Relaxed surfaces of KCoP2O7 (P21/c)

Miller indices refer to the conventional cell with roughly a = 7.3 Å, b = 9.9 Å, c = 8.2 Å, beta = 106.7°. A slab's termination, or an adsorbate's site, needn't be the most stable one. Unless it was free, the lattice is the bulk crystal's, which may come from another functional.

A (100) slab with H added as an adsorbate (8 Co, 1 H, 8 K, 56 O and 16 P atoms, net moment 1 μB), relaxed in r2SCAN+U with the first 26 atoms held:
89
Lattice="8.0419 0 0 0 10.1054 0 0 0 29.5565" pbc="T T F"
O 5.824 0.192 6.657
O 1.802 4.87 6.651
O 1.97 7.391 7.178
O 5.989 7.775 7.18
O 3.93 5.835 7.54
P 2.39 5.953 7.472
P 6.413 9.212 7.475
O 7.952 9.329 7.542
K 4.004 1.724 7.752
K 8.026 3.339 7.755
Co 5.55 6.243 8.299
Co 1.533 8.921 8.297
O 7.456 6.033 8.717
O 3.441 9.132 8.714
O 1.488 0.837 8.987
O 5.504 4.218 8.983
O 1.883 5.697 9.026
O 5.909 9.465 9.031
P 0.577 6.373 9.644
P 4.6 8.792 9.646
O 4.882 7.281 9.769
O 0.863 7.883 9.767
O 4.953 2.154 10.281
O 0.94 2.902 10.28
P 1.321 1.43 10.369
P 5.342 3.625 10.366
O 0.072 0.654 11.048
O 4.103 4.404 11.059
O 0.412 5.85 11.054
O 4.431 9.315 11.054
O 2.482 1.143 11.318
O 6.512 3.906 11.304
Co 4.31 1.049 11.883
Co 0.293 4.009 11.883
K 5.91 6.879 12.301
K 1.879 8.284 12.289
O 6.077 0.893 12.478
P 7.585 0.95 12.54
O 2.064 4.162 12.48
P 3.573 4.104 12.551
O 0.026 2.331 12.953
O 4.058 2.724 12.966
O 4.172 5.171 13.438
O 0.146 9.99 13.427
O 3.712 0.122 13.625
O 7.728 4.931 13.624
O 7.861 7.379 14.092
O 3.812 7.783 14.084
P 0.29 5.996 14.511
P 4.31 9.158 14.509
O 1.798 5.917 14.592
O 5.818 9.199 14.567
K 1.94 1.768 14.7
K 6 3.229 14.792
Co 3.571 6.125 15.164
Co 7.589 9.056 15.18
O 5.395 6.216 15.724
O 1.384 8.947 15.716
O 7.514 0.76 16.029
O 7.795 5.704 16.001
O 3.784 9.449 16.004
O 3.496 4.293 16.055
P 6.553 6.483 16.683
P 2.533 8.665 16.677
O 2.936 7.198 16.77
O 6.942 7.954 16.775
O 2.793 2.214 17.204
O 7.101 2.844 17.265
P 7.32 1.348 17.413
P 3.082 3.704 17.362
O 5.995 0.694 18.013
O 1.872 4.445 18.001
O 6.367 5.886 18.059
O 2.339 9.242 18.061
O 0.403 0.977 18.398
O 4.304 3.875 18.396
Co 2.271 1.17 18.757
Co 6.526 3.941 18.815
H 4.16 3.338 19.204
K 7.894 8.368 19.297
O 3.923 0.778 19.425
K 3.994 7.096 19.361
P 5.47 0.898 19.567
P 1.572 4.232 19.675
O 0.084 4.392 19.822
O 5.846 2.32 19.932
O 2.06 2.784 19.866
O 2.407 5.269 20.333
O 6.001 9.848 20.336

A (100) slab with H added as an adsorbate (8 Co, 1 H, 8 K, 56 O and 16 P atoms, net moment 3 μB), relaxed in r2SCAN+U with the first 26 atoms held:
89
Lattice="8.0419 0 0 0 10.1054 0 0 0 29.5565" pbc="T T F"
O 5.824 0.192 6.657
O 1.802 4.87 6.651
O 1.97 7.391 7.178
O 5.989 7.775 7.18
O 3.93 5.835 7.54
P 2.39 5.953 7.472
P 6.413 9.212 7.475
O 7.952 9.329 7.542
K 4.004 1.724 7.752
K 8.026 3.339 7.755
Co 5.55 6.243 8.299
Co 1.533 8.921 8.297
O 7.456 6.033 8.717
O 3.441 9.132 8.714
O 1.488 0.837 8.987
O 5.504 4.218 8.983
O 1.883 5.697 9.026
O 5.909 9.465 9.031
P 0.577 6.373 9.644
P 4.6 8.792 9.646
O 4.882 7.281 9.769
O 0.863 7.883 9.767
O 4.953 2.154 10.281
O 0.94 2.902 10.28
P 1.321 1.43 10.369
P 5.342 3.625 10.366
O 0.078 0.648 11.052
O 4.098 4.404 11.05
O 0.412 5.85 11.054
O 4.428 9.316 11.054
O 2.484 1.148 11.318
O 6.51 3.91 11.306
Co 4.312 1.054 11.881
Co 0.291 4.009 11.884
K 5.922 6.897 12.317
K 1.874 8.29 12.281
O 6.078 0.878 12.474
P 7.585 0.943 12.543
P 3.571 4.111 12.544
O 2.061 4.157 12.48
O 0.019 2.328 12.951
O 4.065 2.736 12.963
O 4.162 5.19 13.421
O 0.144 9.985 13.435
O 3.722 0.136 13.622
O 7.737 4.936 13.628
O 7.884 7.376 14.12
O 3.789 7.802 14.086
P 0.296 5.986 14.535
P 4.305 9.17 14.511
O 1.803 5.888 14.639
O 5.814 9.189 14.585
K 1.926 1.761 14.677
K 6.014 3.229 14.775
Co 3.581 6.142 15.158
Co 7.583 9.054 15.203
O 5.41 6.242 15.665
O 1.372 8.936 15.764
O 7.509 0.766 16.015
O 7.783 5.684 16.016
O 3.773 9.482 15.999
O 3.597 4.306 16.06
P 6.532 6.457 16.678
P 2.547 8.685 16.698
O 2.972 7.224 16.786
O 6.932 7.921 16.818
O 2.788 2.236 17.157
O 7.072 2.875 17.225
P 3.085 3.718 17.328
P 7.307 1.396 17.384
O 1.854 4.479 17.895
O 5.986 0.726 17.998
O 6.269 5.825 18.03
O 2.382 9.275 18.084
O 0.395 1.011 18.37
O 4.241 3.878 18.468
Co 2.247 1.209 18.725
Co 6.288 3.984 18.803
H 3.913 3.447 19.289
K 7.867 8.442 19.306
O 3.924 0.975 19.415
K 3.922 7.087 19.37
P 5.476 0.992 19.536
P 1.416 4.286 19.534
O 7.962 4.385 19.595
O 1.991 2.879 19.799
O 5.952 2.395 19.891
O 2.147 5.386 20.222
O 5.954 9.947 20.345

A (100) slab with H added as an adsorbate (8 Co, 1 H, 8 K, 56 O and 16 P atoms, net moment 1 μB), relaxed in r2SCAN+U with the first 26 atoms held:
89
Lattice="8.0419 0 0 0 10.1054 0 0 0 29.5565" pbc="T T F"
O 5.824 0.192 6.657
O 1.802 4.87 6.651
O 1.97 7.391 7.178
O 5.989 7.775 7.18
O 3.93 5.835 7.54
P 2.39 5.953 7.472
P 6.413 9.212 7.475
O 7.952 9.329 7.542
K 4.004 1.724 7.752
K 8.026 3.339 7.755
Co 5.55 6.243 8.299
Co 1.533 8.921 8.297
O 7.456 6.033 8.717
O 3.441 9.132 8.714
O 1.488 0.837 8.987
O 5.504 4.218 8.983
O 1.883 5.697 9.026
O 5.909 9.465 9.031
P 0.577 6.373 9.644
P 4.6 8.792 9.646
O 4.882 7.281 9.769
O 0.863 7.883 9.767
O 4.953 2.154 10.281
O 0.94 2.902 10.28
P 1.321 1.43 10.369
P 5.342 3.625 10.366
O 4.093 4.399 11.046
O 0.079 0.657 11.065
O 0.413 5.851 11.054
O 4.434 9.317 11.055
O 2.488 1.145 11.31
O 6.505 3.908 11.31
Co 4.312 1.051 11.883
Co 0.291 4.014 11.88
K 5.903 6.886 12.292
K 1.864 8.303 12.291
O 6.082 0.903 12.49
P 3.567 4.104 12.537
O 2.059 4.17 12.481
P 7.59 0.966 12.557
O 0.035 2.348 12.965
O 4.049 2.725 12.957
O 4.179 5.171 13.416
O 0.15 10.016 13.457
O 3.698 0.131 13.629
O 7.706 4.958 13.608
O 7.839 7.408 14.089
O 3.815 7.779 14.059
P 0.284 6.022 14.486
O 1.792 5.959 14.53
P 4.298 9.152 14.494
O 5.806 9.207 14.566
K 1.965 1.834 14.784
K 5.983 3.23 14.761
Co 3.568 6.096 15.135
Co 7.563 9.078 15.188
O 5.404 6.218 15.719
O 1.353 8.974 15.761
O 3.465 4.306 15.999
O 7.817 5.726 15.99
O 3.771 9.42 15.996
O 7.398 0.79 16.052
P 6.564 6.487 16.67
O 2.898 7.157 16.719
P 2.528 8.63 16.665
O 6.935 7.961 16.79
O 3.041 2.261 17.261
O 6.931 2.847 17.296
P 3.28 3.752 17.394
P 7.255 1.339 17.459
O 1.91 4.394 17.976
O 6.393 5.877 18.048
O 5.951 0.685 18.114
O 2.403 9.16 18.079
O 0.386 1.051 18.369
O 4.366 4.153 18.392
Co 2.374 1.017 18.621
Co 6.31 3.908 18.75
K 4.002 7.008 19.207
K 7.938 8.509 19.316
O 7.992 4.343 19.544
P 1.453 4.425 19.518
O 3.979 0.855 19.714
P 5.488 0.975 19.683
O 5.911 2.453 19.903
O 1.996 3.003 20.059
O 2.074 5.569 20.22
H 2.85 3.08 20.506
O 6.208 10.086 20.518

A (100) slab with H added as an adsorbate (8 Co, 1 H, 8 K, 56 O and 16 P atoms, net moment 1 μB), relaxed in r2SCAN+U with the first 26 atoms held:
89
Lattice="8.0419 0 0 0 10.1054 0 0 0 29.5565" pbc="T T F"
O 5.824 0.192 6.657
O 1.802 4.87 6.651
O 1.97 7.391 7.178
O 5.989 7.775 7.18
O 3.93 5.835 7.54
P 2.39 5.953 7.472
P 6.413 9.212 7.475
O 7.952 9.329 7.542
K 4.004 1.724 7.752
K 8.026 3.339 7.755
Co 5.55 6.243 8.299
Co 1.533 8.921 8.297
O 7.456 6.033 8.717
O 3.441 9.132 8.714
O 1.488 0.837 8.987
O 5.504 4.218 8.983
O 1.883 5.697 9.026
O 5.909 9.465 9.031
P 0.577 6.373 9.644
P 4.6 8.792 9.646
O 4.882 7.281 9.769
O 0.863 7.883 9.767
O 4.953 2.154 10.281
O 0.94 2.902 10.28
P 1.321 1.43 10.369
P 5.342 3.625 10.366
O 0.075 0.657 11.053
O 4.099 4.399 11.063
O 0.416 5.848 11.054
O 4.43 9.314 11.054
O 2.485 1.148 11.314
O 6.511 3.91 11.304
Co 4.309 1.044 11.884
Co 0.292 4.01 11.885
K 5.895 6.86 12.281
K 1.874 8.281 12.291
O 6.079 0.886 12.474
P 7.586 0.957 12.544
O 2.064 4.143 12.495
P 3.573 4.089 12.555
O 0.021 2.339 12.96
O 4.068 2.713 12.969
O 4.173 5.153 13.446
O 0.154 10.001 13.433
O 3.675 0.103 13.61
O 7.712 4.947 13.622
O 7.821 7.403 14.077
O 3.834 7.757 14.075
P 0.275 6.027 14.49
O 1.785 5.984 14.53
P 4.299 9.144 14.483
O 5.804 9.232 14.535
K 1.953 1.844 14.757
K 6.009 3.225 14.829
Co 3.551 6.079 15.159
Co 7.562 9.087 15.161
O 5.374 6.15 15.777
O 1.351 8.971 15.779
O 7.449 0.802 15.987
O 3.326 4.282 16.03
O 7.809 5.741 15.995
O 3.78 9.424 15.985
P 6.554 6.494 16.683
O 2.902 7.173 16.744
O 6.886 7.981 16.728
P 2.54 8.65 16.667
O 2.935 2.227 17.28
O 7.176 2.847 17.335
P 7.339 1.343 17.406
P 3.243 3.726 17.435
O 6.01 0.708 18.032
O 1.928 4.388 18.14
O 6.435 5.954 18.091
O 2.442 9.2 18.08
O 0.458 0.862 18.294
O 4.387 4.074 18.349
Co 2.346 1.064 18.7
Co 6.395 3.971 18.813
K 4.041 6.91 19.126
K 7.851 8.417 19.198
O 3.96 0.865 19.51
P 5.518 0.921 19.595
P 1.456 4.003 19.627
O 0.058 4.48 19.799
O 1.82 2.576 19.913
O 5.981 2.303 19.984
O 6.007 9.834 20.342
O 2.385 4.925 20.569
H 3.079 4.362 20.938

A (100) slab with H added as an adsorbate (8 Co, 1 H, 8 K, 56 O and 16 P atoms, net moment 1 μB), relaxed in r2SCAN+U with the first 26 atoms held:
89
Lattice="8.0419 0 0 0 10.1054 0 0 0 29.5565" pbc="T T F"
O 5.824 0.192 6.657
O 1.802 4.87 6.651
O 1.97 7.391 7.178
O 5.989 7.775 7.18
O 3.93 5.835 7.54
P 2.39 5.953 7.472
P 6.413 9.212 7.475
O 7.952 9.329 7.542
K 4.004 1.724 7.752
K 8.026 3.339 7.755
Co 5.55 6.243 8.299
Co 1.533 8.921 8.297
O 7.456 6.033 8.717
O 3.441 9.132 8.714
O 1.488 0.837 8.987
O 5.504 4.218 8.983
O 1.883 5.697 9.026
O 5.909 9.465 9.031
P 0.577 6.373 9.644
P 4.6 8.792 9.646
O 4.882 7.281 9.769
O 0.863 7.883 9.767
O 4.953 2.154 10.281
O 0.94 2.902 10.28
P 1.321 1.43 10.369
P 5.342 3.625 10.366
O 4.094 4.4 11.046
O 0.081 0.654 11.067
O 0.411 5.852 11.054
O 4.433 9.316 11.055
O 2.489 1.145 11.31
O 6.508 3.91 11.307
Co 4.311 1.05 11.884
Co 0.29 4.015 11.884
K 5.906 6.887 12.289
K 1.867 8.301 12.291
O 6.082 0.9 12.486
P 3.569 4.104 12.538
O 2.06 4.163 12.478
P 7.59 0.963 12.558
O 0.031 2.346 12.965
O 4.054 2.727 12.958
O 4.176 5.175 13.415
O 0.148 10.013 13.459
O 3.698 0.13 13.629
O 7.713 4.957 13.614
O 7.835 7.407 14.095
O 3.821 7.779 14.062
P 0.286 6.024 14.491
O 1.794 5.96 14.527
P 4.299 9.154 14.497
O 5.807 9.215 14.57
K 1.968 1.841 14.777
K 5.984 3.225 14.761
Co 3.57 6.095 15.137
Co 7.562 9.08 15.193
O 5.406 6.213 15.727
O 1.349 8.966 15.768
O 3.468 4.301 15.988
O 7.82 5.728 15.994
O 3.769 9.42 15.996
O 7.407 0.791 16.056
P 6.566 6.486 16.676
O 2.904 7.156 16.721
P 2.529 8.628 16.668
O 6.932 7.96 16.797
O 3.043 2.259 17.252
O 6.93 2.848 17.294
P 3.283 3.751 17.386
P 7.256 1.342 17.462
O 1.912 4.394 17.963
O 5.949 0.688 18.113
O 6.4 5.874 18.056
O 2.406 9.164 18.08
O 0.381 1.053 18.38
O 4.366 4.151 18.385
Co 2.368 1.021 18.611
Co 6.318 3.915 18.752
K 4.014 7.027 19.21
K 7.944 8.513 19.327
O 8.005 4.337 19.547
P 1.464 4.439 19.509
O 3.972 0.877 19.711
P 5.482 0.983 19.678
O 5.917 2.46 19.898
O 2.017 3.027 20.063
O 2.074 5.601 20.189
H 2.912 3.091 20.428
O 6.195 10.09 20.516

A (100) slab with H added as an adsorbate (8 Co, 1 H, 8 K, 56 O and 16 P atoms, net moment 1 μB), relaxed in r2SCAN+U with the first 26 atoms held:
89
Lattice="8.0419 0 0 0 10.1054 0 0 0 29.5565" pbc="T T F"
O 5.824 0.192 6.657
O 1.802 4.87 6.651
O 1.97 7.391 7.178
O 5.989 7.775 7.18
O 3.93 5.835 7.54
P 2.39 5.953 7.472
P 6.413 9.212 7.475
O 7.952 9.329 7.542
K 4.004 1.724 7.752
K 8.026 3.339 7.755
Co 5.55 6.243 8.299
Co 1.533 8.921 8.297
O 7.456 6.033 8.717
O 3.441 9.132 8.714
O 1.488 0.837 8.987
O 5.504 4.218 8.983
O 1.883 5.697 9.026
O 5.909 9.465 9.031
P 0.577 6.373 9.644
P 4.6 8.792 9.646
O 4.882 7.281 9.769
O 0.863 7.883 9.767
O 4.953 2.154 10.281
O 0.94 2.902 10.28
P 1.321 1.43 10.369
P 5.342 3.625 10.366
O 0.077 0.656 11.056
O 4.102 4.4 11.066
O 0.416 5.849 11.054
O 4.43 9.313 11.055
O 2.487 1.148 11.312
O 6.514 3.911 11.301
Co 4.309 1.044 11.884
Co 0.292 4.011 11.884
K 5.892 6.859 12.283
K 1.871 8.283 12.291
O 6.079 0.89 12.475
P 7.586 0.958 12.547
O 2.064 4.142 12.49
P 3.574 4.089 12.556
O 0.022 2.34 12.961
O 4.068 2.713 12.973
O 4.172 5.152 13.449
O 0.151 10.002 13.437
O 3.673 0.105 13.609
O 7.714 4.947 13.617
O 7.822 7.402 14.077
O 3.828 7.759 14.077
P 0.277 6.026 14.489
O 1.786 5.981 14.526
P 4.295 9.146 14.482
O 5.801 9.229 14.531
K 1.956 1.85 14.757
K 6.011 3.239 14.835
Co 3.551 6.081 15.161
Co 7.556 9.081 15.161
O 5.376 6.14 15.763
O 1.349 8.97 15.774
O 7.434 0.799 15.993
O 7.811 5.737 15.991
O 3.777 9.43 15.984
O 3.327 4.291 16.051
P 6.55 6.482 16.68
O 2.904 7.179 16.744
O 6.879 7.973 16.724
P 2.536 8.654 16.666
O 2.903 2.241 17.296
P 7.326 1.334 17.411
O 7.201 2.845 17.356
P 3.23 3.738 17.455
O 5.98 0.72 18.028
O 1.919 4.417 18.15
O 6.425 5.937 18.081
O 2.433 9.207 18.078
O 0.431 0.831 18.307
O 4.371 4.063 18.382
Co 2.314 1.071 18.703
Co 6.369 3.885 18.864
K 4.06 6.915 19.126
K 7.847 8.369 19.192
O 3.929 0.857 19.511
P 5.485 0.892 19.593
P 1.422 4.024 19.627
O 0.025 4.507 19.794
O 1.775 2.592 19.905
O 5.959 2.263 20.018
O 5.968 9.787 20.315
O 2.349 4.937 20.579
H 3.008 4.367 20.993

A (100) slab (8 Co, 8 K, 56 O and 16 P atoms), relaxed in r2SCAN+U with the first 26 atoms held:
88
Lattice="8.0419 0 0 0 10.1054 0 0 0 29.5565" pbc="T T F"
O 5.824 0.192 6.657
O 1.802 4.87 6.651
O 1.97 7.391 7.178
O 5.989 7.775 7.18
O 3.93 5.835 7.54
P 2.39 5.953 7.472
P 6.413 9.212 7.475
O 7.952 9.329 7.542
K 4.004 1.724 7.752
K 8.026 3.339 7.755
Co 5.55 6.243 8.299
Co 1.533 8.921 8.297
O 7.456 6.033 8.717
O 3.441 9.132 8.714
O 1.488 0.837 8.987
O 5.504 4.218 8.983
O 1.883 5.697 9.026
O 5.909 9.465 9.031
P 0.577 6.373 9.644
P 4.6 8.792 9.646
O 4.882 7.281 9.769
O 0.863 7.883 9.767
O 4.953 2.154 10.281
O 0.94 2.902 10.28
P 1.321 1.43 10.369
P 5.342 3.625 10.366
O 0.075 0.656 11.054
O 4.101 4.405 11.056
O 0.412 5.85 11.053
O 4.432 9.315 11.055
O 2.485 1.145 11.314
O 6.511 3.906 11.306
Co 4.309 1.048 11.885
Co 0.292 4.01 11.882
K 5.896 6.883 12.293
K 1.877 8.284 12.293
O 6.08 0.899 12.482
P 7.589 0.955 12.547
P 3.57 4.105 12.547
O 2.061 4.162 12.48
O 0.036 2.333 12.962
O 4.055 2.726 12.962
O 4.17 5.173 13.434
O 0.145 9.99 13.431
O 3.699 0.121 13.623
O 7.719 4.938 13.616
O 7.833 7.385 14.088
O 3.811 7.776 14.091
P 0.277 6.005 14.502
P 4.298 9.155 14.507
O 1.786 5.948 14.567
O 5.807 9.209 14.57
K 1.971 1.829 14.764
K 5.99 3.226 14.756
Co 3.554 6.099 15.169
Co 7.577 9.063 15.167
O 1.359 8.97 15.735
O 5.376 6.202 15.756
O 7.449 0.797 15.998
O 3.429 4.258 15.991
O 7.789 5.705 15.993
O 3.77 9.452 16
P 6.551 6.484 16.688
P 2.521 8.679 16.682
O 2.899 7.206 16.768
O 6.936 7.956 16.771
O 3.017 2.226 17.293
O 6.984 2.83 17.28
P 7.286 1.322 17.406
P 3.271 3.743 17.405
O 5.988 0.638 18.033
O 1.947 4.395 18.011
O 6.401 5.894 18.073
O 2.35 9.27 18.064
O 0.414 1 18.33
O 4.422 4.117 18.333
Co 2.326 1.193 18.756
Co 6.329 3.872 18.752
K 3.862 6.784 19.296
K 7.887 8.4 19.299
O 3.937 0.74 19.515
O 7.956 4.244 19.517
P 5.473 0.899 19.583
P 1.455 4.153 19.571
O 5.859 2.349 19.863
O 1.898 2.722 19.877
O 2.037 5.249 20.379
O 6.083 9.942 20.416
